Relaxed structures: Cmcm TiSi2(010) on P-3m1 BaMg2Bi2(0001)

5 cells of TiSi2(010) on 3 of BaMg2Bi2(0001), with [10-1] along [11-20]; the film is strained by +0.9% and −3.1% in the plane and +0.6% along its normal. The learned potential PET-MAD placed the film on the substrate, for up to three pairs of terminations. DFT then relaxed up to 6 Å on each side of the interface, with the rest of the substrate held and the rest of the film rigid, and the same atoms of each slab alone.

The interface (9 Ba, 18 Bi, 18 Mg, 40 Si and 20 Ti atoms), relaxed in r2SCAN+rVV10:
105
Lattice="4.8605 0 0 -2.4302 12.6279 0 0 0 50.4" pbc="T T F"
Mg 2.427 1.406 7.216
Mg -0.003 5.615 7.216
Mg 2.427 9.824 7.216
Bi -0.001 2.807 7.768
Bi 2.43 7.017 7.768
Bi -0.001 11.226 7.768
Ba 0.003 0.004 10.068
Ba 2.433 4.213 10.068
Ba 0.003 8.422 10.068
Bi 2.43 1.403 12.271
Bi 0 5.612 12.271
Bi 2.43 9.822 12.271
Mg 0 2.806 13.203
Mg 2.43 7.016 13.203
Mg 0 11.225 13.203
Mg 2.43 1.403 15.218
Mg 0 5.612 15.218
Mg 2.43 9.822 15.218
Bi 0 2.806 16.15
Bi 2.43 7.016 16.15
Bi 0 11.225 16.15
Ba 0 0 18.334
Ba 2.43 4.209 18.334
Ba 0 8.419 18.334
Bi 2.43 1.403 20.519
Bi 0 5.612 20.519
Bi 2.43 9.822 20.519
Mg 0 2.806 21.451
Mg 2.43 7.016 21.451
Mg 0 11.225 21.451
Mg 2.43 1.403 23.466
Mg 0 5.612 23.466
Mg 2.43 9.822 23.466
Bi 0 2.806 24.398
Bi 2.43 7.016 24.398
Bi 0 11.225 24.398
Ba 2.476 4.177 26.491
Ba -0.097 8.47 26.565
Ba 4.849 0.016 26.655
Bi 0.116 5.63 28.532
Bi 2.436 1.505 28.924
Bi 2.202 9.726 29.026
Mg 2.506 6.783 29.425
Mg 0.146 2.985 29.529
Mg -0.306 11.285 29.526
Ti 0.783 5.601 31.621
Ti 0.967 0.597 31.699
Ti 3.226 3.048 31.793
Ti -1.573 8.244 31.758
Ti 1.067 10.61 31.889
Si 3.212 5.617 31.985
Si 0.809 3.095 32.148
Si 0.858 8.101 32.107
Si -1.363 10.741 32.051
Si 3.392 0.528 32.188
Si -0.383 4.386 33.732
Si 2.085 6.848 33.728
Si 2.097 1.829 33.788
Si -0.319 9.398 33.794
Si 2.193 11.915 33.824
Ti -0.315 1.833 34.472
Ti 2.066 4.347 34.467
Ti -0.337 6.879 34.467
Ti 2.107 9.377 34.502
Ti -0.276 11.934 34.472
Si 0.905 0.562 36.448
Si 3.313 3.094 36.444
Si 0.877 5.616 36.444
Si 3.335 0.566 36.464
Si 0.882 3.091 36.464
Si 3.309 5.609 36.454
Si -1.547 8.133 36.451
Si 0.886 8.133 36.46
Si -1.527 10.662 36.463
Si 0.905 10.658 36.456
Ti 2.105 1.825 38.456
Ti -0.325 4.35 38.456
Ti 2.105 6.876 38.456
Ti -0.325 9.401 38.456
Ti 2.105 11.927 38.456
Si -0.325 1.824 39.082
Si 2.106 4.349 39.082
Si -0.325 6.875 39.082
Si 2.106 9.4 39.082
Si -0.325 11.926 39.082
Si 0.891 0.561 40.709
Si 3.321 3.087 40.709
Si 0.891 5.613 40.709
Si -1.54 8.138 40.709
Si 0.891 10.664 40.709
Ti 3.322 0.56 41.215
Ti 0.892 3.086 41.215
Ti 3.322 5.611 41.215
Ti 0.892 8.137 41.215
Ti -1.539 10.662 41.215
Si 2.106 1.825 43.243
Si -0.324 4.35 43.243
Si 2.106 6.876 43.243
Si -0.324 9.401 43.243
Si 2.106 11.927 43.243
Si -0.321 1.821 43.254
Si 2.109 4.347 43.254
Si -0.321 6.872 43.254
Si 2.109 9.398 43.254
Si -0.321 11.923 43.254

The strained slab of Cmcm TiSi2(010) alone (40 Si and 20 Ti atoms), relaxed in r2SCAN+rVV10:
60
Lattice="4.8605 0 0 -2.4302 12.6279 0 0 0 25.6" pbc="T T F"
Si 0.897 3.104 6.564
Si -1.566 10.682 6.563
Ti 0.879 0.581 6.96
Ti 3.327 3.092 7.008
Ti 0.918 5.591 7.01
Ti 3.269 8.191 7.01
Ti 0.865 10.684 7.003
Si 3.341 5.622 7.421
Si 0.847 8.157 7.422
Si 3.31 0.575 7.481
Si 1.969 1.946 8.882
Si -0.188 4.248 8.875
Si -0.487 9.537 8.868
Si 2.225 11.827 8.873
Si 2.095 6.89 9.024
Ti 4.456 1.78 9.706
Ti 2.184 4.392 9.717
Ti -0.335 6.889 9.675
Ti 2.004 9.386 9.717
Ti -0.265 11.999 9.708
Si 0.879 0.575 11.666
Si 3.31 0.575 11.696
Si 0.884 3.099 11.675
Si 3.315 3.096 11.68
Si 0.89 5.622 11.665
Si 3.324 5.624 11.691
Si -1.561 8.157 11.665
Si 0.866 8.155 11.692
Si -1.555 10.68 11.676
Si 0.875 10.683 11.681
Ti 2.095 1.838 13.688
Ti -0.335 4.364 13.688
Ti 2.095 6.889 13.688
Ti -0.335 9.415 13.688
Ti 2.095 11.941 13.688
Si -0.335 1.838 14.314
Si 2.095 4.363 14.314
Si -0.335 6.889 14.314
Si 2.095 9.414 14.314
Si -0.335 11.94 14.314
Si 0.88 0.575 15.941
Si 3.31 3.101 15.941
Si 0.88 5.627 15.941
Si -1.55 8.152 15.941
Si 0.88 10.678 15.941
Ti 3.311 0.574 16.446
Ti 0.881 3.1 16.446
Ti 3.311 5.625 16.446
Ti 0.881 8.151 16.446
Ti -1.549 10.676 16.446
Si -0.332 1.835 18.486
Si 2.096 1.839 18.475
Si -0.334 4.364 18.475
Si 2.098 4.361 18.486
Si -0.332 6.886 18.486
Si 2.096 6.89 18.475
Si -0.334 9.415 18.475
Si 2.098 9.412 18.486
Si -0.332 11.937 18.486
Si 2.096 11.941 18.475

The interface (9 Ba, 18 Bi, 18 Mg, 40 Si and 20 Ti atoms), relaxed in r2SCAN+rVV10:
105
Lattice="4.8605 0 0 -2.4302 12.6279 0 0 0 50.4" pbc="T T F"
Mg 2.427 1.406 7.041
Mg -0.003 5.615 7.041
Mg 2.427 9.824 7.041
Bi -0.001 2.807 7.593
Bi 2.43 7.017 7.593
Bi -0.001 11.226 7.593
Ba 0.003 0.004 9.893
Ba 2.433 4.213 9.893
Ba 0.003 8.422 9.893
Bi 2.43 1.403 12.096
Bi 0 5.612 12.096
Bi 2.43 9.822 12.096
Mg 0 2.806 13.028
Mg 2.43 7.016 13.028
Mg 0 11.225 13.028
Mg 2.43 1.403 15.043
Mg 0 5.612 15.043
Mg 2.43 9.822 15.043
Bi 0 2.806 15.975
Bi 2.43 7.016 15.975
Bi 0 11.225 15.975
Ba 0 0 18.16
Ba 2.43 4.209 18.16
Ba 0 8.419 18.16
Bi 2.43 1.403 20.344
Bi 0 5.612 20.344
Bi 2.43 9.822 20.344
Mg 0 2.806 21.276
Mg 2.43 7.016 21.276
Mg 0 11.225 21.276
Mg 2.43 1.403 23.291
Mg 0 5.612 23.291
Mg 2.43 9.822 23.291
Bi 0 2.806 24.223
Bi 2.43 7.016 24.223
Bi 0 11.225 24.223
Ba 0.021 8.399 26.346
Ba 4.836 0.011 26.383
Ba 2.408 4.239 26.41
Bi 2.471 9.819 28.499
Bi 2.379 1.386 28.613
Bi -0.007 5.667 28.662
Mg 2.459 7.094 29.348
Mg -0.119 2.871 29.402
Mg 0.041 11.154 29.44
Si -1.282 9.198 31.202
Si 1.268 1.502 31.274
Si 1.163 6.606 31.639
Si 3.557 4.119 31.656
Si 1.221 11.701 31.826
Ti 1.17 9.165 32.044
Ti 3.655 1.591 32.054
Ti 1.143 4.105 32.145
Ti -1.254 6.624 32.104
Ti -1.218 11.676 32.186
Si -0.028 0.335 34.094
Si 2.401 0.321 34.093
Si -0.035 2.843 34.069
Si 2.393 2.842 34.069
Si -0.037 5.369 34.103
Si 2.393 5.372 34.091
Si -0.04 7.902 34.051
Si 2.392 7.899 34.053
Si -0.029 10.409 34.088
Si 2.402 10.412 34.087
Ti 1.184 1.583 36.106
Ti 3.608 4.103 36.089
Ti 1.181 6.641 36.083
Ti -1.252 9.152 36.097
Ti 1.184 11.684 36.085
Si 3.611 1.581 36.688
Si 1.181 4.107 36.688
Si -1.249 6.632 36.688
Si 1.181 9.158 36.688
Si -1.249 11.684 36.688
Si -0.034 0.32 38.28
Si 2.396 2.845 38.28
Si -0.034 5.371 38.28
Si 2.396 7.897 38.28
Si -0.034 10.422 38.28
Ti 2.396 0.319 38.857
Ti -0.034 2.844 38.857
Ti 2.396 5.37 38.857
Ti -0.034 7.895 38.857
Ti 2.396 10.421 38.857
Si 1.183 1.584 40.862
Si 3.614 1.586 40.87
Si 1.183 4.111 40.87
Si 3.614 4.109 40.862
Si -1.247 6.637 40.87
Si 1.183 6.635 40.862
Si -1.247 9.16 40.862
Si 1.183 9.162 40.87
Si -1.247 11.688 40.87
Si 1.183 11.686 40.862
Ti -0.037 0.318 42.832
Ti 2.393 2.844 42.832
Ti -0.037 5.369 42.832
Ti 2.393 7.895 42.832
Ti -0.037 10.421 42.832
Si 2.393 0.317 43.457
Si -0.037 2.843 43.457
Si 2.393 5.369 43.457
Si -0.037 7.894 43.457
Si 2.393 10.42 43.457

The strained slab of Cmcm TiSi2(010) alone (40 Si and 20 Ti atoms), relaxed in r2SCAN+rVV10:
60
Lattice="4.8605 0 0 -2.4302 12.6279 0 0 0 25.6" pbc="T T F"
Si 1.172 1.591 6.914
Si 3.602 4.116 6.914
Si 1.172 6.642 6.914
Si -1.258 9.167 6.914
Si 1.172 11.693 6.914
Ti 3.602 1.591 7.428
Ti 1.172 4.116 7.428
Ti -1.258 6.642 7.428
Ti 1.172 9.168 7.428
Ti -1.258 11.693 7.428
Si -0.043 0.329 9.404
Si 2.387 0.328 9.4
Si -0.043 2.854 9.4
Si 2.387 2.854 9.404
Si -0.043 5.38 9.404
Si 2.387 5.38 9.4
Si -0.043 7.905 9.4
Si 2.387 7.905 9.404
Si -0.043 10.431 9.404
Si 2.387 10.431 9.4
Ti 1.172 1.591 11.403
Ti 3.602 4.117 11.403
Ti 1.172 6.642 11.403
Ti -1.258 9.168 11.403
Ti 1.172 11.693 11.403
Si 3.602 1.591 12.01
Si 1.172 4.116 12.01
Si -1.258 6.642 12.01
Si 1.172 9.168 12.01
Si -1.258 11.693 12.01
Si -0.043 0.329 13.601
Si 2.387 2.855 13.601
Si -0.043 5.381 13.601
Si 2.387 7.906 13.601
Si -0.043 10.432 13.601
Ti 2.388 0.328 14.178
Ti -0.043 2.854 14.178
Ti 2.388 5.379 14.178
Ti -0.043 7.905 14.178
Ti 2.387 10.431 14.178
Si 1.175 1.593 16.183
Si 3.605 1.595 16.192
Si 1.174 4.121 16.192
Si 3.605 4.119 16.183
Si -1.256 6.647 16.192
Si 1.175 6.644 16.183
Si -1.256 9.17 16.183
Si 1.174 9.172 16.192
Si -1.256 11.698 16.192
Si 1.175 11.695 16.183
Ti -0.046 0.328 18.154
Ti 2.384 2.853 18.154
Ti -0.046 5.379 18.154
Ti 2.384 7.904 18.154
Ti -0.046 10.43 18.154
Si 2.384 0.327 18.778
Si -0.046 2.853 18.778
Si 2.384 5.378 18.778
Si -0.046 7.904 18.778
Si 2.384 10.429 18.778

The interface (9 Ba, 18 Bi, 18 Mg, 40 Si and 20 Ti atoms), relaxed in r2SCAN+rVV10:
105
Lattice="4.8605 0 0 -2.4302 12.6279 0 0 0 50.4" pbc="T T F"
Mg 2.427 1.406 7.096
Mg -0.003 5.615 7.096
Mg 2.427 9.824 7.096
Bi -0.001 2.807 7.648
Bi 2.43 7.017 7.648
Bi -0.001 11.226 7.648
Ba 0.003 0.004 9.948
Ba 2.433 4.213 9.948
Ba 0.003 8.422 9.948
Bi 2.43 1.403 12.151
Bi 0 5.612 12.151
Bi 2.43 9.822 12.151
Mg 0 2.806 13.083
Mg 2.43 7.016 13.083
Mg 0 11.225 13.083
Mg 2.43 1.403 15.098
Mg 0 5.612 15.098
Mg 2.43 9.822 15.098
Bi 0 2.806 16.03
Bi 2.43 7.016 16.03
Bi 0 11.225 16.03
Ba 0 0 18.215
Ba 2.43 4.209 18.215
Ba 0 8.419 18.215
Bi 2.43 1.403 20.399
Bi 0 5.612 20.399
Bi 2.43 9.822 20.399
Mg 0 2.806 21.331
Mg 2.43 7.016 21.331
Mg 0 11.225 21.331
Mg 2.43 1.403 23.346
Mg 0 5.612 23.346
Mg 2.43 9.822 23.346
Bi 0 2.806 24.278
Bi 2.43 7.016 24.278
Bi 0 11.225 24.278
Ba 2.447 4.175 26.402
Ba 0.011 8.44 26.445
Ba 0.02 0.004 26.563
Bi 0.019 5.629 28.267
Bi 2.416 9.706 28.84
Bi 2.492 1.432 28.906
Mg 2.428 6.755 29.39
Mg 0.039 3.064 29.521
Mg -0.071 11.131 29.597
Si 3.031 1.851 31.752
Si 3.052 9.38 31.786
Si 3.047 4.332 31.903
Si 0.631 6.868 31.92
Si 0.591 9.329 31.935
Si -1.803 11.946 31.89
Si 0.559 1.856 31.997
Si 0.596 4.341 31.953
Si 3.076 6.822 31.962
Si 0.648 11.946 32.008
Ti 1.826 0.557 33.926
Ti 1.838 10.64 33.923
Ti 4.261 3.088 34.022
Ti 1.846 5.601 33.979
Ti -0.612 8.127 33.994
Si 4.261 0.549 34.506
Si 1.832 3.078 34.51
Si -0.585 5.608 34.515
Si 1.821 8.128 34.505
Si -0.597 10.649 34.477
Si 3.045 1.806 36.133
Si 0.62 4.342 36.136
Si 3.051 6.869 36.129
Si 0.614 9.397 36.117
Si -1.813 11.908 36.112
Ti 0.616 1.812 36.738
Ti 3.046 4.338 36.738
Ti 0.616 6.863 36.738
Ti 3.046 9.389 36.738
Ti 0.616 11.914 36.738
Si 1.832 0.548 38.729
Si 4.262 0.55 38.725
Si 1.832 3.076 38.725
Si 4.262 3.074 38.729
Si -0.598 5.601 38.725
Si 1.832 5.6 38.729
Si -0.598 8.125 38.729
Si 1.832 8.127 38.725
Si -0.598 10.652 38.725
Si 1.832 10.651 38.729
Ti 3.044 1.811 40.683
Ti 0.614 4.336 40.683
Ti 3.044 6.862 40.683
Ti 0.614 9.388 40.683
Ti -1.817 11.913 40.683
Si 0.614 1.809 41.391
Si 3.045 4.335 41.391
Si 0.614 6.861 41.391
Si 3.044 9.386 41.391
Si 0.614 11.912 41.391
Si 1.825 0.546 43.141
Si 4.256 3.072 43.141
Si 1.825 5.597 43.141
Si -0.605 8.123 43.141
Si 1.825 10.648 43.141
Ti 4.257 0.545 43.314
Ti 1.827 3.071 43.314
Ti -0.603 5.596 43.314
Ti 1.827 8.122 43.314
Ti -0.603 10.648 43.314

The strained slab of Cmcm TiSi2(010) alone (40 Si and 20 Ti atoms), relaxed in r2SCAN+rVV10:
60
Lattice="4.8605 0 0 -2.4302 12.6279 0 0 0 25.6" pbc="T T F"
Si 0.66 1.814 7.066
Si 3.091 1.814 7.054
Si 0.661 4.34 7.054
Si 3.091 4.34 7.065
Si 0.661 6.866 7.066
Si 3.091 6.866 7.054
Si -1.769 9.391 7.066
Si 0.66 9.392 7.054
Si -1.769 11.917 7.054
Si 0.66 11.917 7.066
Ti 1.876 0.551 9.161
Ti -0.555 3.077 9.162
Ti 1.876 5.603 9.161
Ti -0.555 8.128 9.161
Ti 1.876 10.654 9.161
Si 4.306 0.552 9.619
Si 1.876 3.077 9.619
Si -0.555 5.603 9.619
Si 1.876 8.128 9.619
Si -0.555 10.654 9.619
Si 3.091 1.814 11.271
Si 0.661 4.34 11.271
Si 3.091 6.866 11.271
Si 0.661 9.391 11.271
Si -1.77 11.917 11.271
Ti 0.661 1.815 11.909
Ti 3.091 4.34 11.909
Ti 0.661 6.866 11.909
Ti -1.77 9.391 11.909
Ti 0.661 11.917 11.909
Si 1.877 0.551 13.9
Si 4.307 0.553 13.897
Si -0.553 3.077 13.9
Si 1.877 3.078 13.897
Si -0.553 5.604 13.897
Si 1.877 5.602 13.9
Si -0.553 8.128 13.9
Si 1.877 8.13 13.897
Si -0.554 10.655 13.897
Si 1.877 10.653 13.9
Ti 3.089 1.813 15.854
Ti 0.658 4.339 15.854
Ti 3.088 6.865 15.854
Ti 0.658 9.39 15.854
Ti -1.772 11.916 15.854
Si 0.659 1.812 16.563
Si 3.089 4.338 16.563
Si 0.659 6.863 16.563
Si -1.771 9.389 16.563
Si 0.659 11.914 16.563
Si 1.87 0.549 18.312
Si -0.56 3.074 18.312
Si 1.87 5.6 18.312
Si -0.56 8.126 18.312
Si 1.87 10.651 18.312
Ti 4.302 0.548 18.486
Ti 1.871 3.073 18.486
Ti -0.559 5.599 18.486
Ti 1.871 8.125 18.486
Ti -0.559 10.65 18.486
